Relaxed structures: V2CAs2

In V2CAs2, a fraction x of the As atoms was replaced by P. Every composition used one cell of 10 atoms with 4 of these sites, and the atoms and the lattice relaxed.

V2CAs2 (C2/m), relaxed in rVV10 (our DFT code):
{"group": "C2/m", "cell": {"a": 5.21, "b": 3.018, "c": 9.899, "beta": 100.18}, "sites": [["As", "4i", 0.2276, 0, 0.6833], ["C", "2a", 0, 0, 0], ["V", "4i", 0.1289, 0.5, 0.888]]}

V2CAs2 (C2/m), relaxed in r2SCAN+D3(BJ) (our DFT code):
{"group": "C2/m", "cell": {"a": 5.137, "b": 2.965, "c": 9.71, "beta": 100.26}, "sites": [["As", "4i", 0.2275, 0, 0.6835], ["C", "2a", 0, 0, 0], ["V", "4i", 0.1282, 0.5, 0.8858]]}

V4C2As3P (Pm), relaxed in BEEF-vdW (VASP):
{"group": "Pm", "cell": {"a": 5.144, "b": 2.988, "c": 9.961, "beta": 99.89}, "sites": [["As", "1a", 0.2302, 0, 0.6886], ["As", "1b", 0.26, 0.5, 0.3163], ["As", "1b", 0.7297, 0.5, 0.6878], ["C", "1a", 0.0023, 0, 0.0013], ["C", "1b", 0.4995, 0.5, 0.0018], ["P", "1a", 0.7746, 0, 0.2958], ["V", "1a", 0.3756, 0, 0.1158], ["V", "1a", 0.6294, 0, 0.8889], ["V", "1b", 0.1304, 0.5, 0.8897], ["V", "1b", 0.8682, 0.5, 0.1141]]}

V4C2As3P (Pm), relaxed in r2SCAN+D3(BJ) (our DFT code):
{"group": "Pm", "cell": {"a": 5.105, "b": 2.959, "c": 9.595, "beta": 100.11}, "sites": [["As", "1a", 0.2272, 0, 0.6813], ["As", "1b", 0.2634, 0.5, 0.3235], ["As", "1b", 0.7291, 0.5, 0.6797], ["C", "1a", 0.0018, 0, 0.0011], ["C", "1b", 0.4997, 0.5, 0.0017], ["P", "1a", 0.7756, 0, 0.3042], ["V", "1a", 0.3762, 0, 0.1199], ["V", "1a", 0.6284, 0, 0.8845], ["V", "1b", 0.1295, 0.5, 0.8859], ["V", "1b", 0.8692, 0.5, 0.1182]]}

V2CAsP (P2/m), relaxed in BEEF-vdW (VASP):
{"group": "P2/m", "cell": {"a": 5.267, "b": 3.075, "c": 7.9, "beta": 101.05}, "sites": [["As", "2n", 0.27, 0.5, 0.3763], ["C", "1a", 0, 0, 0], ["C", "1e", 0.5, 0.5, 0], ["P", "2m", 0.2324, 0, 0.6438], ["V", "2m", 0.38, 0, 0.1416], ["V", "2n", 0.1285, 0.5, 0.8592]]}

V2CAsP (P2/m), relaxed in LDA (GPAW):
{"group": "P2/m", "cell": {"a": 5.19, "b": 3.019, "c": 7.708, "beta": 101.76}, "sites": [["As", "2n", 0.2755, 0.5, 0.3777], ["C", "1a", 0, 0, 0], ["C", "1e", 0.5, 0.5, 0], ["P", "2m", 0.2247, 0, 0.6383], ["V", "2m", 0.382, 0, 0.1423], ["V", "2n", 0.1263, 0.5, 0.8584]]}

V2CAsP (P2/m), relaxed in r2SCAN+D3(BJ) (our DFT code):
{"group": "P2/m", "cell": {"a": 5.243, "b": 3.052, "c": 7.732, "beta": 101.6}, "sites": [["As", "2n", 0.2729, 0.5, 0.3783], ["C", "1a", 0, 0, 0], ["C", "1e", 0.5, 0.5, 0], ["P", "2m", 0.2292, 0, 0.6389], ["V", "2m", 0.3819, 0, 0.1435], ["V", "2n", 0.1263, 0.5, 0.8571]]}

V2CAsP (P2/m), relaxed in HSE06+D3(BJ) (our DFT code):
{"group": "P2/m", "cell": {"a": 5.146, "b": 2.987, "c": 7.621, "beta": 102.05}, "sites": [["As", "2n", 0.278, 0.5, 0.379], ["C", "1a", 0, 0, 0], ["C", "1e", 0.5, 0.5, 0], ["P", "2m", 0.2212, 0, 0.6356], ["V", "2m", 0.3831, 0, 0.1446], ["V", "2n", 0.1245, 0.5, 0.8559]]}

V4C2AsP3 (Pm), relaxed in BEEF-vdW (VASP):
{"group": "Pm", "cell": {"a": 5.267, "b": 3.042, "c": 7.697, "beta": 102.97}, "sites": [["As", "1b", 0.7075, 0.5, 0.6165], ["C", "1a", 0.0006, 0, 0], ["C", "1b", 0.5002, 0.5, 0.0026], ["P", "1a", 0.2122, 0, 0.6241], ["P", "1a", 0.793, 0, 0.3694], ["P", "1b", 0.2829, 0.5, 0.3757], ["V", "1a", 0.3818, 0, 0.151], ["V", "1a", 0.614, 0, 0.8576], ["V", "1b", 0.1245, 0.5, 0.8552], ["V", "1b", 0.8833, 0.5, 0.1477]]}

V4C2AsP3 (Pm), relaxed in r2SCAN+D3(BJ) (our DFT code):
{"group": "Pm", "cell": {"a": 5.234, "b": 3.019, "c": 7.603, "beta": 103.2}, "sites": [["As", "1b", 0.7061, 0.5, 0.6168], ["C", "1a", 0.0006, 0, 0], ["C", "1b", 0.5001, 0.5, 0.0021], ["P", "1a", 0.2098, 0, 0.6235], ["P", "1a", 0.7951, 0, 0.3711], ["P", "1b", 0.2851, 0.5, 0.3761], ["V", "1a", 0.3824, 0, 0.1513], ["V", "1a", 0.6137, 0, 0.8564], ["V", "1b", 0.1234, 0.5, 0.8542], ["V", "1b", 0.8837, 0.5, 0.1483]]}

V2CP2 (C2/m), relaxed in BEEF-vdW (VASP):
{"group": "C2/m", "cell": {"a": 5.218, "b": 3.012, "c": 7.56, "beta": 103.27}, "sites": [["C", "2a", 0, 0, 0], ["P", "4i", 0.2058, 0, 0.6159], ["V", "4i", 0.1166, 0.5, 0.8497]]}

V2CP2 (C2/m), relaxed in r2SCAN+D3(BJ) (our DFT code):
{"group": "C2/m", "cell": {"a": 5.187, "b": 2.993, "c": 7.487, "beta": 103.32}, "sites": [["C", "2a", 0, 0, 0], ["P", "4i", 0.2062, 0, 0.6167], ["V", "4i", 0.1165, 0.5, 0.8495]]}

V2CP2 (C2/m), relaxed in HSE06+D3(BJ) (our DFT code):
{"group": "C2/m", "cell": {"a": 5.078, "b": 2.932, "c": 7.403, "beta": 103.08}, "sites": [["C", "2a", 0, 0, 0], ["P", "4i", 0.2077, 0, 0.6171], ["V", "4i", 0.1164, 0.5, 0.8489]]}
